Relaxed structures from a DFT study of Y in place of Al at the 180° domain wall on (21-30) in wurtzite AlN

They can include metastable forms and reference structures, such as a clean host or a free molecule. Learned potentials proposed many of the starting structures, and made any amorphous part.

The defect with the wall at one place (Al161N162Y), relaxed in r2SCAN+rVV10:
324
Lattice="14.9181 0 0 0 8.2116 0 -0.0002 2.931 27.5021" pbc="T T T"
N 2.647 0.242 0.374
N 7.617 0.241 0.374
N 12.589 0.241 0.376
Al 4.561 0.253 0.38
Al 9.53 0.252 0.38
Al 14.503 0.253 0.38
N 0.159 1.982 0.711
Al 2.073 1.971 0.715
N 5.132 1.984 0.713
Al 7.046 1.971 0.716
N 10.101 1.983 0.714
Al 12.015 1.971 0.716
N 2.644 5.53 1.393
Al 4.563 5.531 1.402
N 7.614 5.528 1.395
Al 9.533 5.53 1.403
N 12.585 5.528 1.395
Al 14.505 5.531 1.399
N 0.172 7.278 1.704
Al 2.059 7.273 1.698
N 5.146 7.279 1.708
Al 7.031 7.273 1.7
N 10.116 7.279 1.709
Al 12.001 7.273 1.7
N 2.657 2.592 2.383
Al 4.547 2.59 2.38
N 7.628 2.591 2.386
Al 9.517 2.589 2.381
N 12.6 2.591 2.385
Al 14.49 2.589 2.375
N 0.171 4.342 2.713
Al 2.062 4.348 2.712
N 5.145 4.342 2.723
Al 7.035 4.347 2.719
N 10.114 4.341 2.725
Al 12.004 4.347 2.716
N 2.653 7.869 3.393
Al 4.549 7.87 3.4
N 7.625 7.868 3.397
Al 9.52 7.869 3.402
N 12.596 7.867 3.395
Al 14.493 7.87 3.395
N 0.167 1.414 3.725
Al 2.064 1.413 3.732
N 5.14 1.416 3.735
Al 7.036 1.413 3.738
N 10.111 1.415 3.737
Al 12.007 1.413 3.736
N 2.656 4.935 4.405
Al 4.551 4.933 4.413
N 7.626 4.933 4.414
Al 9.521 4.932 4.417
N 12.596 4.932 4.41
Al 14.492 4.934 4.399
N 0.166 6.69 4.739
Al 2.066 6.693 4.742
N 5.141 6.692 4.748
Al 7.038 6.693 4.749
Al 12.009 6.692 4.747
N 10.111 6.692 4.751
N 2.655 2.003 5.421
Al 4.552 2.002 5.425
N 7.627 2.001 5.429
Al 9.523 2 5.429
N 12.598 2.001 5.425
Al 14.496 2 5.413
N 0.168 3.758 5.733
Al 2.066 3.762 5.751
N 5.144 3.76 5.762
Al 7.04 3.761 5.766
N 10.11 3.759 5.766
Al 12.005 3.759 5.761
N 2.655 7.282 6.435
Al 4.552 7.28 6.44
N 7.627 7.28 6.443
Al 9.524 7.279 6.444
N 12.598 7.278 6.441
Al 14.496 7.278 6.43
N 0.168 0.824 6.758
Al 2.065 0.828 6.771
N 5.141 0.828 6.778
Al 7.038 0.827 6.78
N 10.114 0.827 6.781
Al 12.01 0.826 6.778
Al 14.489 4.349 7.41
N 2.662 4.352 7.437
Al 4.557 4.349 7.451
N 7.629 4.348 7.459
Al 9.524 4.346 7.459
N 12.592 4.345 7.452
N 0.167 6.094 7.772
Al 2.066 6.104 7.783
N 5.145 6.108 7.793
Al 7.041 6.107 7.797
N 10.11 6.106 7.799
Al 12.006 6.103 7.793
Al 14.501 1.411 8.447
N 2.655 1.419 8.465
Al 4.554 1.417 8.469
N 7.63 1.414 8.472
Al 9.525 1.413 8.474
N 12.6 1.412 8.471
N 0.17 3.183 8.731
Al 2.066 3.183 8.782
N 5.15 3.174 8.803
Al 7.043 3.173 8.81
N 10.109 3.173 8.815
Al 12.006 3.171 8.811
N 2.66 6.693 9.475
Al 4.557 6.697 9.484
N 7.63 6.694 9.492
Al 9.527 6.69 9.495
N 12.593 6.683 9.49
Al 14.492 6.669 9.463
N 0.17 8.409 9.765
Al 2.065 8.446 9.805
Al 12.002 8.448 9.821
N 5.148 8.456 9.82
Al 7.041 8.454 9.823
N 10.107 8.452 9.829
Al 14.498 3.767 10.41
N 2.691 3.79 10.462
Al 4.575 3.777 10.487
N 7.615 3.758 10.51
Al 9.514 3.759 10.508
N 12.598 3.753 10.509
N 0.167 5.52 10.848
Al 2.072 5.529 10.834
N 5.152 5.531 10.842
Al 7.042 5.522 10.843
Al 12.004 5.511 10.849
N 10.104 5.516 10.855
Al 14.491 9.022 11.431
N 0.27 2.505 11.549
N 2.691 9.026 11.498
Al 4.57 9.032 11.519
N 7.617 9.046 11.523
Al 9.511 9.038 11.526
N 12.596 9.034 11.514
Al 2.117 2.571 11.749
N 5.12 2.595 11.867
Al 7.027 2.59 11.877
N 10.097 2.58 11.855
Al 11.987 2.575 11.874
N 2.686 6.144 12.516
Al 4.563 6.129 12.535
N 7.616 6.103 12.548
N 12.6 6.099 12.547
Al 14.488 6.198 12.535
Al 9.505 6.111 12.555
N 0.149 7.947 12.838
Al 2.071 7.885 12.841
N 5.139 7.869 12.86
Al 7.053 7.86 12.857
N 10.084 7.86 12.855
Al 12.008 7.853 12.854
N 2.516 3.196 13.532
Al 4.508 3.205 13.531
N 7.618 3.187 13.546
Al 9.554 3.196 13.546
N 12.471 3.142 13.59
Y 14.739 3.174 13.551
N 5.092 4.931 13.882
Al 7.031 4.913 13.88
N 10.081 4.944 13.889
Al 11.994 4.91 13.888
Al 2.133 5.034 13.9
N 0.253 5.235 13.933
N 2.16 8.433 14.645
Al 10.187 8.449 14.645
N 12.093 8.409 14.647
Al 5.226 8.475 14.637
N 7.139 8.458 14.64
Al 0.24 8.38 14.692
Al 12.641 1.928 15.031
Al 2.715 1.96 14.997
N 4.619 1.997 14.964
Al 7.721 1.974 14.979
N 9.629 1.977 14.985
N 14.526 1.803 15.203
N 2.235 5.529 15.71
Al 5.208 5.531 15.672
N 7.126 5.524 15.656
Al 10.188 5.525 15.674
N 12.106 5.509 15.671
Al 0.308 5.56 15.737
Al 12.698 7.25 15.988
Al 2.773 7.286 15.997
N 4.653 7.294 15.978
Al 7.716 7.27 15.968
N 9.601 7.273 15.982
N 14.581 7.249 16.055
Al 5.235 2.585 16.645
N 7.123 2.583 16.649
Al 0.257 2.539 16.748
N 2.153 2.579 16.676
Al 10.2 2.584 16.663
N 12.082 2.58 16.695
Al 2.768 4.331 17.02
N 4.654 4.335 17.004
Al 7.712 4.345 16.985
N 9.602 4.339 16.997
Al 12.698 4.333 16.994
N 14.6 4.32 17.004
Al 0.26 7.868 17.719
N 2.162 7.868 17.689
Al 5.243 7.867 17.679
N 7.134 7.861 17.671
Al 10.205 7.863 17.676
N 12.101 7.857 17.681
Al 2.754 9.619 18.033
N 4.65 9.626 18.01
Al 7.718 9.62 18.01
N 9.611 9.62 18.017
Al 12.69 9.612 18.038
N 14.585 9.607 18.103
Al 0.263 4.919 18.71
N 2.162 4.924 18.705
Al 5.242 4.927 18.696
N 7.134 4.928 18.687
Al 10.209 4.925 18.689
N 12.108 4.922 18.692
Al 2.749 6.686 19.035
N 4.648 6.687 19.025
Al 7.724 6.687 19.024
N 9.62 6.685 19.027
Al 12.692 6.682 19.033
N 14.593 6.675 19.051
N 2.166 10.209 19.724
Al 5.238 10.209 19.706
N 7.133 10.208 19.703
Al 10.205 10.205 19.709
N 12.099 10.204 19.725
Al 0.267 10.204 19.757
N 4.649 3.756 20.046
Al 7.724 3.756 20.04
N 9.62 3.754 20.043
Al 12.692 3.751 20.05
Al 2.753 3.756 20.057
N 14.592 3.753 20.063
Al 0.264 7.27 20.738
N 2.163 7.274 20.728
Al 5.238 7.274 20.72
N 7.135 7.274 20.717
Al 10.209 7.273 20.72
N 12.106 7.272 20.726
Al 2.755 9.031 21.07
N 4.651 9.033 21.059
Al 7.722 9.033 21.057
N 9.618 9.031 21.062
Al 12.694 9.03 21.071
N 14.593 9.025 21.092
Al 0.264 4.342 21.75
N 2.162 4.343 21.745
Al 5.24 4.341 21.737
N 7.136 4.342 21.733
Al 10.21 4.34 21.736
N 12.106 4.341 21.741
Al 2.753 6.101 22.079
N 4.65 6.1 22.073
Al 7.725 6.101 22.071
N 9.621 6.099 22.073
Al 12.696 6.099 22.078
N 14.593 6.098 22.087
Al 0.266 9.618 22.773
N 2.165 9.621 22.761
Al 5.239 9.62 22.753
N 7.136 9.621 22.751
Al 10.208 9.619 22.754
N 12.106 9.62 22.761
Al 2.755 3.169 23.091
N 4.651 3.169 23.088
Al 7.726 3.169 23.084
N 9.621 3.168 23.088
Al 12.697 3.168 23.089
N 14.594 3.167 23.097
Al 0.266 6.688 23.773
N 2.164 6.686 23.77
Al 5.24 6.688 23.764
N 7.137 6.686 23.763
Al 10.211 6.687 23.764
N 12.108 6.685 23.769
Al 2.757 8.443 24.105
N 4.652 8.445 24.105
Al 7.727 8.443 24.099
N 9.622 8.444 24.106
Al 12.699 8.442 24.106
N 14.595 8.442 24.117
Al 0.269 3.754 24.79
N 2.16 3.76 24.781
Al 5.243 3.754 24.783
N 7.133 3.759 24.776
Al 10.213 3.754 24.783
N 12.104 3.759 24.78
Al 2.758 5.512 25.123
N 4.648 5.51 25.115
Al 7.73 5.512 25.119
N 9.619 5.51 25.116
Al 12.701 5.511 25.123
N 14.591 5.509 25.121
Al 0.273 9.04 25.808
N 2.159 9.035 25.797
Al 5.246 9.04 25.802
N 7.132 9.034 25.792
Al 10.216 9.039 25.802
N 12.101 9.034 25.797
Al 2.744 10.783 26.101
N 4.663 10.785 26.106
Al 7.714 10.783 26.098
N 9.633 10.785 26.107
Al 12.685 10.782 26.1
N 14.605 10.784 26.109
Al 0.258 6.131 26.787
N 2.173 6.119 26.789
Al 5.232 6.13 26.785
N 7.146 6.118 26.787
Al 10.201 6.13 26.785
N 12.115 6.118 26.789
Al 2.747 7.849 27.122
Al 7.716 7.849 27.121
Al 12.687 7.848 27.122
N 4.66 7.86 27.126
N 9.63 7.86 27.128
N 14.601 7.858 27.128

The defect with the wall at one place (Al161N162Y), relaxed in r2SCAN+rVV10:
324
Lattice="14.9181 0 0 0 8.2116 0 -0.0002 2.931 27.5021" pbc="T T T"
N 2.646 0.242 0.375
N 7.618 0.241 0.375
N 12.589 0.241 0.373
Al 4.56 0.253 0.381
Al 9.531 0.253 0.38
Al 14.503 0.253 0.378
N 0.158 1.983 0.711
Al 2.072 1.971 0.716
N 5.132 1.984 0.714
Al 7.046 1.97 0.717
N 10.102 1.984 0.714
Al 12.016 1.97 0.715
N 2.642 5.529 1.395
Al 4.561 5.53 1.404
N 7.613 5.527 1.396
Al 9.533 5.53 1.404
N 12.584 5.528 1.393
Al 14.504 5.531 1.399
N 0.171 7.278 1.704
Al 2.057 7.273 1.698
N 5.145 7.279 1.709
Al 7.03 7.273 1.7
N 10.115 7.279 1.709
Al 12.001 7.272 1.698
N 2.655 2.591 2.384
Al 4.545 2.589 2.381
N 7.627 2.59 2.387
Al 9.516 2.588 2.381
N 12.598 2.591 2.384
Al 14.489 2.589 2.376
N 0.169 4.341 2.715
Al 2.06 4.347 2.715
N 5.142 4.341 2.725
Al 7.032 4.346 2.719
N 10.112 4.341 2.725
Al 12.003 4.346 2.715
N 2.65 7.868 3.394
Al 4.545 7.869 3.401
N 7.622 7.867 3.397
Al 9.517 7.869 3.402
N 12.594 7.867 3.394
Al 14.49 7.869 3.395
N 0.163 1.413 3.727
Al 2.061 1.412 3.734
N 5.136 1.415 3.736
Al 7.033 1.412 3.738
N 10.108 1.414 3.737
Al 12.005 1.412 3.735
N 2.651 4.933 4.408
Al 4.546 4.931 4.415
N 7.622 4.932 4.414
Al 9.517 4.931 4.416
N 12.593 4.932 4.41
Al 14.489 4.933 4.402
N 0.162 6.69 4.74
Al 2.061 6.691 4.744
N 5.136 6.691 4.749
Al 7.034 6.692 4.749
N 10.107 6.691 4.75
Al 12.005 6.692 4.746
N 2.65 2 5.424
Al 4.547 2 5.427
N 7.622 1.999 5.429
Al 9.518 1.999 5.428
N 12.593 2 5.425
Al 14.491 1.999 5.416
N 0.163 3.757 5.739
Al 2.06 3.759 5.757
N 5.137 3.758 5.765
Al 7.033 3.759 5.766
N 10.105 3.758 5.766
Al 12.001 3.758 5.76
N 2.648 7.279 6.437
Al 4.546 7.278 6.441
N 7.621 7.279 6.442
Al 9.518 7.279 6.443
N 12.592 7.278 6.439
Al 14.491 7.277 6.431
N 0.162 0.823 6.763
Al 2.059 0.826 6.775
N 5.134 0.826 6.78
Al 7.031 0.826 6.781
N 10.107 0.826 6.782
Al 12.005 0.826 6.778
N 2.653 4.348 7.445
Al 14.485 4.347 7.419
Al 4.547 4.346 7.455
N 7.621 4.346 7.458
Al 9.517 4.345 7.457
N 12.587 4.345 7.45
N 0.16 6.095 7.774
Al 2.059 6.102 7.786
N 5.136 6.105 7.793
Al 7.032 6.105 7.794
N 10.105 6.104 7.796
Al 12 6.103 7.79
N 2.646 1.415 8.469
Al 4.544 1.413 8.471
N 7.621 1.413 8.473
Al 9.516 1.412 8.474
N 12.592 1.412 8.472
Al 14.494 1.411 8.452
N 0.162 3.18 8.746
Al 2.06 3.178 8.796
N 5.137 3.171 8.807
Al 7.03 3.171 8.809
N 10.101 3.174 8.813
Al 11.999 3.172 8.805
N 2.648 6.689 9.477
Al 4.544 6.692 9.484
N 7.622 6.692 9.486
Al 9.517 6.689 9.489
N 12.587 6.685 9.486
Al 14.487 6.673 9.464
N 0.161 8.415 9.778
Al 2.06 8.445 9.816
Al 7.03 8.45 9.823
N 10.102 8.448 9.829
Al 11.999 8.447 9.822
N 5.137 8.451 9.821
Al 14.494 3.764 10.428
N 2.673 3.778 10.481
Al 4.56 3.767 10.499
N 7.602 3.76 10.506
Al 9.496 3.761 10.503
N 12.587 3.757 10.504
N 0.158 5.521 10.843
Al 2.065 5.524 10.839
N 5.139 5.526 10.839
Al 7.026 5.523 10.836
Al 11.997 5.518 10.843
N 10.097 5.519 10.851
Al 14.491 9.025 11.447
N 2.675 9.02 11.507
Al 4.559 9.031 11.517
N 7.603 9.033 11.521
Al 9.496 9.034 11.518
N 12.585 9.038 11.517
N 0.247 2.521 11.608
Al 2.1 2.569 11.793
N 10.056 2.58 11.848
Al 11.94 2.576 11.836
N 5.113 2.591 11.873
Al 7.02 2.584 11.866
N 2.677 6.129 12.52
Al 4.558 6.111 12.535
N 7.604 6.107 12.534
Al 9.489 6.112 12.543
N 12.588 6.109 12.54
Al 14.49 6.181 12.529
N 0.166 7.934 12.863
Al 2.069 7.879 12.88
N 5.148 7.863 12.876
Al 7.024 7.861 12.881
N 10.094 7.868 12.883
Al 11.991 7.869 12.886
N 2.568 3.171 13.569
Al 4.503 3.178 13.571
N 7.617 3.166 13.559
Al 9.516 3.176 13.572
N 12.369 3.165 13.56
Y 14.562 3.168 13.59
N 5.1 4.923 13.881
Al 7.039 4.915 13.867
N 10.03 4.949 13.889
Al 11.934 4.942 13.864
Al 2.125 4.998 13.893
N 0.245 5.196 13.919
N 2.687 8.436 14.557
Al 14.513 8.403 14.602
Al 4.59 8.467 14.556
N 7.582 8.455 14.563
Al 9.494 8.467 14.562
N 12.585 8.454 14.565
N 5.107 2.008 14.905
Al 7.037 1.99 14.896
N 10.036 1.983 14.929
Al 11.936 1.954 14.908
Al 2.13 1.937 14.969
N 0.262 1.798 15.119
N 7.141 5.51 15.65
N 2.232 5.526 15.701
Al 5.23 5.527 15.666
Al 10.167 5.531 15.673
N 12.085 5.507 15.652
Al 0.316 5.572 15.717
Al 7.696 7.245 16.003
Al 12.668 7.232 16.012
Al 2.786 7.26 16.02
N 4.695 7.271 16.007
N 9.613 7.266 16.003
N 14.572 7.239 16.061
N 2.243 2.604 16.73
Al 5.225 2.592 16.696
N 7.143 2.583 16.679
Al 10.176 2.594 16.702
N 12.101 2.581 16.677
Al 0.321 2.561 16.779
Al 2.798 4.347 17.022
N 4.676 4.349 17.011
Al 7.718 4.334 16.988
N 9.603 4.344 17.003
Al 12.706 4.325 16.969
N 14.609 4.321 16.984
Al 0.273 7.876 17.693
N 2.171 7.876 17.684
Al 5.26 7.863 17.684
N 7.143 7.862 17.683
Al 10.207 7.867 17.673
N 12.097 7.866 17.679
Al 2.785 9.62 18.045
N 4.669 9.614 18.031
Al 7.725 9.621 18.012
N 9.614 9.618 18.027
Al 12.699 9.622 18.011
N 14.591 9.614 18.076
Al 0.271 4.931 18.698
N 2.17 4.936 18.704
Al 5.255 4.936 18.704
N 7.146 4.931 18.692
Al 10.22 4.931 18.69
N 12.12 4.926 18.675
Al 2.758 6.693 19.04
N 4.656 6.691 19.036
Al 7.736 6.686 19.034
N 9.63 6.688 19.031
Al 12.702 6.687 19.027
N 14.602 6.687 19.039
Al 0.274 10.206 19.746
N 2.172 10.209 19.729
Al 5.253 10.209 19.721
N 7.145 10.209 19.712
Al 10.216 10.206 19.714
N 12.11 10.206 19.71
N 4.657 3.757 20.048
Al 7.734 3.757 20.043
N 9.631 3.757 20.042
Al 12.701 3.755 20.037
N 14.601 3.757 20.049
Al 2.759 3.759 20.053
Al 0.27 7.274 20.73
N 2.169 7.279 20.73
Al 5.246 7.277 20.727
N 7.143 7.276 20.724
Al 10.218 7.275 20.722
N 12.115 7.274 20.72
Al 2.761 9.035 21.075
N 4.658 9.034 21.069
Al 7.732 9.035 21.063
N 9.628 9.033 21.064
Al 12.701 9.034 21.062
N 14.598 9.029 21.082
Al 0.271 4.345 21.742
N 2.168 4.345 21.743
Al 5.246 4.343 21.74
N 7.143 4.344 21.735
Al 10.218 4.342 21.735
N 12.115 4.343 21.732
Al 2.758 6.103 22.079
N 4.655 6.101 22.077
Al 7.732 6.102 22.075
N 9.628 6.101 22.074
Al 12.703 6.101 22.074
N 14.6 6.1 22.08
Al 0.27 9.62 22.767
N 2.169 9.623 22.764
Al 5.245 9.622 22.76
N 7.143 9.622 22.755
Al 10.215 9.621 22.756
N 12.113 9.622 22.755
Al 2.759 3.171 23.091
N 4.655 3.171 23.091
Al 7.732 3.171 23.086
N 9.628 3.17 23.087
Al 12.703 3.17 23.084
N 14.6 3.17 23.091
Al 0.271 6.689 23.769
N 2.168 6.688 23.77
Al 5.245 6.689 23.767
N 7.141 6.687 23.766
Al 10.216 6.689 23.764
N 12.113 6.686 23.765
Al 2.76 8.444 24.107
N 4.656 8.445 24.109
Al 7.732 8.444 24.102
N 9.627 8.445 24.107
Al 12.703 8.444 24.102
N 14.599 8.444 24.113
Al 0.272 3.756 24.786
N 2.163 3.761 24.781
Al 5.246 3.756 24.786
N 7.137 3.76 24.777
Al 10.218 3.755 24.783
N 12.108 3.76 24.776
Al 2.761 5.513 25.124
N 4.651 5.511 25.118
Al 7.733 5.513 25.121
N 9.623 5.511 25.116
Al 12.705 5.512 25.12
N 14.595 5.51 25.117
Al 0.274 9.04 25.806
N 2.161 9.035 25.798
Al 5.249 9.041 25.805
N 7.134 9.034 25.794
Al 10.219 9.04 25.803
N 12.104 9.034 25.793
Al 2.745 10.783 26.101
N 4.664 10.786 26.108
Al 7.717 10.783 26.099
N 9.636 10.786 26.106
Al 12.688 10.783 26.097
N 14.608 10.785 26.106
Al 0.259 6.131 26.785
N 2.174 6.119 26.79
Al 5.233 6.131 26.787
N 7.147 6.117 26.789
Al 10.203 6.131 26.785
N 12.118 6.117 26.787
Al 2.747 7.849 27.123
Al 7.718 7.849 27.123
Al 12.689 7.848 27.12
N 4.661 7.86 27.129
N 9.632 7.861 27.128
N 14.603 7.859 27.126

The defect with the wall at one place (Al161N162Y), relaxed in r2SCAN+rVV10:
324
Lattice="14.9181 0 0 0 8.2116 0 -0.0002 2.931 27.5021" pbc="T T T"
N 2.647 0.241 0.375
N 7.618 0.24 0.375
N 12.589 0.241 0.374
Al 4.56 0.253 0.381
Al 9.532 0.252 0.38
Al 14.504 0.253 0.379
N 0.158 1.982 0.711
Al 2.073 1.97 0.716
N 5.132 1.983 0.714
Al 7.046 1.97 0.717
N 10.102 1.983 0.714
Al 12.017 1.97 0.715
N 2.643 5.528 1.394
Al 4.562 5.53 1.404
N 7.614 5.527 1.396
Al 9.533 5.53 1.403
N 12.585 5.527 1.393
Al 14.505 5.53 1.399
N 0.172 7.278 1.704
Al 2.058 7.272 1.698
N 5.145 7.279 1.709
Al 7.031 7.272 1.701
N 10.116 7.278 1.709
Al 12.002 7.272 1.699
N 2.656 2.59 2.385
Al 4.545 2.588 2.382
N 7.627 2.59 2.388
Al 9.517 2.588 2.382
N 12.599 2.59 2.385
Al 14.49 2.588 2.376
N 0.169 4.34 2.715
Al 2.06 4.346 2.714
N 5.143 4.341 2.724
Al 7.033 4.346 2.719
N 10.113 4.341 2.725
Al 12.003 4.346 2.715
N 2.651 7.867 3.395
Al 4.546 7.868 3.402
N 7.623 7.866 3.398
Al 9.518 7.868 3.402
N 12.595 7.866 3.395
Al 14.491 7.868 3.396
N 0.164 1.412 3.728
Al 2.062 1.411 3.735
N 5.137 1.414 3.737
Al 7.034 1.411 3.739
N 10.109 1.414 3.737
Al 12.006 1.411 3.736
N 2.652 4.932 4.408
Al 4.548 4.931 4.415
N 7.623 4.931 4.415
Al 9.518 4.931 4.416
N 12.594 4.931 4.41
Al 14.49 4.932 4.401
N 0.163 6.688 4.741
Al 2.062 6.69 4.745
N 5.137 6.69 4.749
Al 7.035 6.691 4.75
Al 12.006 6.691 4.747
N 10.108 6.69 4.751
N 2.651 1.999 5.425
Al 4.548 1.999 5.428
N 7.623 1.998 5.43
Al 9.519 1.997 5.429
N 12.594 1.998 5.426
Al 14.492 1.997 5.416
N 0.164 3.756 5.738
Al 2.062 3.758 5.756
N 5.139 3.757 5.764
Al 7.034 3.758 5.766
N 10.107 3.756 5.766
Al 12.002 3.757 5.76
N 2.65 7.277 6.438
Al 4.547 7.277 6.442
N 7.622 7.277 6.443
Al 9.519 7.277 6.444
N 12.594 7.276 6.441
Al 14.492 7.275 6.433
N 0.163 0.821 6.763
Al 2.06 0.824 6.776
N 5.135 0.824 6.781
Al 7.032 0.824 6.782
N 10.109 0.824 6.783
Al 12.006 0.824 6.779
N 2.655 4.346 7.444
Al 14.486 4.345 7.417
Al 4.549 4.345 7.454
N 7.622 4.345 7.458
Al 9.518 4.344 7.457
N 12.589 4.344 7.45
N 0.161 6.092 7.776
Al 2.061 6.1 7.788
N 5.138 6.104 7.794
Al 7.034 6.104 7.796
N 10.106 6.103 7.797
Al 12.002 6.101 7.793
N 2.647 1.412 8.47
Al 4.546 1.412 8.473
N 7.622 1.411 8.475
Al 9.518 1.41 8.475
N 12.594 1.41 8.473
Al 14.496 1.407 8.453
N 0.164 3.178 8.742
Al 2.062 3.176 8.794
N 5.139 3.17 8.806
Al 7.031 3.17 8.808
N 10.103 3.172 8.812
Al 12 3.17 8.805
N 2.65 6.686 9.479
Al 4.546 6.691 9.485
N 7.623 6.691 9.489
Al 9.519 6.688 9.491
N 12.589 6.682 9.49
Al 14.488 6.668 9.467
N 0.164 8.41 9.778
Al 2.062 8.442 9.818
N 5.138 8.45 9.824
Al 7.031 8.449 9.826
N 10.103 8.447 9.831
Al 12 8.445 9.824
Al 14.496 3.76 10.421
N 2.677 3.777 10.477
Al 4.562 3.767 10.496
N 7.603 3.76 10.504
Al 9.496 3.76 10.5
N 12.591 3.754 10.503
Al 2.068 5.521 10.843
N 5.141 5.525 10.841
Al 7.03 5.522 10.843
N 0.159 5.516 10.85
N 10.1 5.515 10.852
Al 12.001 5.514 10.851
Al 14.494 9.018 11.447
N 2.678 9.017 11.511
Al 4.563 9.028 11.523
N 7.602 9.034 11.525
Al 9.496 9.031 11.522
N 12.587 9.039 11.519
N 0.256 2.513 11.591
Al 2.105 2.568 11.788
N 10.056 2.58 11.844
Al 11.938 2.578 11.835
N 5.115 2.592 11.87
Al 7.022 2.589 11.866
N 2.671 6.122 12.525
Al 4.558 6.112 12.533
N 7.605 6.101 12.541
Al 9.497 6.112 12.54
N 12.59 6.102 12.549
Al 14.497 6.182 12.536
N 0.16 7.938 12.875
Al 2.067 7.877 12.879
N 5.14 7.865 12.887
Al 7.024 7.859 12.88
N 10.094 7.869 12.887
Al 11.996 7.866 12.879
N 2.564 3.174 13.562
Al 4.506 3.172 13.566
N 7.618 3.173 13.558
Al 9.523 3.169 13.567
N 12.366 3.165 13.558
Y 14.563 3.165 13.561
N 5.12 4.924 13.898
Al 7.02 4.922 13.902
Al 11.937 4.947 13.912
Al 2.104 5.003 13.924
N 10.06 4.951 13.907
N 0.255 5.197 13.953
N 2.678 8.423 14.586
Al 4.555 8.446 14.59
N 7.607 8.443 14.578
Al 9.487 8.445 14.593
N 12.592 8.441 14.583
Al 14.49 8.397 14.638
N 5.1 1.999 14.897
Al 7.039 1.99 14.885
N 10.033 1.977 14.923
Al 11.936 1.96 14.9
Al 2.12 1.949 14.959
N 0.243 1.818 15.105
N 2.682 5.545 15.608
N 7.587 5.526 15.583
Al 9.499 5.547 15.585
N 12.582 5.519 15.58
Al 4.585 5.551 15.589
Al 14.503 5.578 15.626
Al 2.073 7.265 15.939
N 5.139 7.285 15.929
Al 7.042 7.265 15.92
N 10.087 7.274 15.925
Al 12.003 7.254 15.92
N 0.157 7.268 15.993
N 2.231 2.604 16.722
Al 5.226 2.596 16.684
N 7.139 2.577 16.671
Al 10.172 2.596 16.693
N 12.091 2.571 16.673
Al 0.313 2.57 16.771
Al 2.78 4.335 17.037
N 4.692 4.338 17.023
Al 7.697 4.313 17.019
N 9.614 4.333 17.016
Al 12.684 4.295 17.011
N 14.605 4.307 17.016
Al 0.267 7.888 17.742
N 2.188 7.885 17.716
Al 5.236 7.873 17.712
N 7.156 7.866 17.7
Al 10.195 7.875 17.708
N 12.117 7.867 17.695
Al 2.786 9.62 18.038
N 4.665 9.622 18.026
Al 7.726 9.615 18.007
N 9.61 9.621 18.024
Al 12.702 9.614 18.008
N 14.588 9.622 18.076
Al 0.274 4.934 18.69
N 2.167 4.943 18.7
Al 5.255 4.936 18.697
N 7.141 4.934 18.698
Al 10.216 4.932 18.683
N 12.109 4.928 18.683
Al 2.763 6.697 19.036
N 4.654 6.688 19.037
Al 7.735 6.69 19.027
N 9.624 6.685 19.032
Al 12.702 6.687 19.021
N 14.595 6.683 19.044
Al 0.274 10.215 19.746
N 2.172 10.215 19.725
Al 5.252 10.215 19.718
N 7.144 10.212 19.708
Al 10.215 10.212 19.713
N 12.11 10.209 19.706
N 4.656 3.761 20.048
Al 7.734 3.757 20.047
N 9.629 3.76 20.043
Al 12.701 3.756 20.043
Al 2.759 3.763 20.053
N 14.601 3.764 20.051
Al 0.271 7.274 20.735
N 2.168 7.279 20.73
Al 5.247 7.277 20.729
N 7.143 7.276 20.723
Al 10.218 7.275 20.724
N 12.114 7.273 20.72
Al 2.759 9.037 21.07
N 4.657 9.036 21.064
Al 7.731 9.036 21.059
N 9.628 9.034 21.061
Al 12.7 9.034 21.059
N 14.598 9.031 21.079
Al 0.27 4.347 21.743
N 2.168 4.348 21.742
Al 5.245 4.345 21.74
N 7.142 4.345 21.737
Al 10.217 4.343 21.735
N 12.114 4.344 21.734
Al 2.758 6.105 22.08
N 4.655 6.103 22.077
Al 7.731 6.103 22.075
N 9.628 6.101 22.074
Al 12.702 6.103 22.074
N 14.599 6.102 22.082
Al 0.27 9.622 22.766
N 2.169 9.624 22.761
Al 5.244 9.623 22.757
N 7.142 9.623 22.753
Al 10.215 9.622 22.754
N 12.113 9.622 22.753
Al 2.759 3.173 23.089
N 4.655 3.172 23.09
Al 7.732 3.171 23.086
N 9.627 3.171 23.087
Al 12.703 3.17 23.084
N 14.6 3.171 23.091
Al 0.271 6.69 23.77
N 2.168 6.689 23.771
Al 5.245 6.69 23.767
N 7.141 6.687 23.767
Al 10.216 6.689 23.765
N 12.113 6.687 23.766
Al 2.76 8.445 24.105
N 4.656 8.447 24.108
Al 7.732 8.445 24.101
N 9.627 8.446 24.105
Al 12.703 8.445 24.101
N 14.599 8.446 24.112
Al 0.272 3.756 24.786
N 2.163 3.762 24.78
Al 5.246 3.756 24.785
N 7.136 3.761 24.777
Al 10.217 3.755 24.783
N 12.108 3.76 24.776
Al 2.761 5.514 25.124
N 4.651 5.511 25.117
Al 7.733 5.513 25.121
N 9.622 5.511 25.116
Al 12.705 5.513 25.121
N 14.595 5.511 25.118
Al 0.275 9.041 25.805
N 2.161 9.036 25.797
Al 5.249 9.041 25.804
N 7.134 9.035 25.794
Al 10.219 9.041 25.802
N 12.104 9.035 25.793
Al 2.745 10.784 26.1
N 4.665 10.786 26.108
Al 7.717 10.783 26.099
N 9.636 10.786 26.106
Al 12.688 10.783 26.097
N 14.608 10.786 26.107
Al 0.259 6.131 26.786
N 2.174 6.119 26.79
Al 5.233 6.131 26.787
N 7.148 6.118 26.789
Al 10.204 6.131 26.786
N 12.118 6.117 26.788
Al 2.747 7.849 27.123
Al 7.718 7.849 27.122
Al 12.689 7.848 27.12
N 4.661 7.861 27.128
N 9.632 7.861 27.127
N 14.603 7.86 27.126
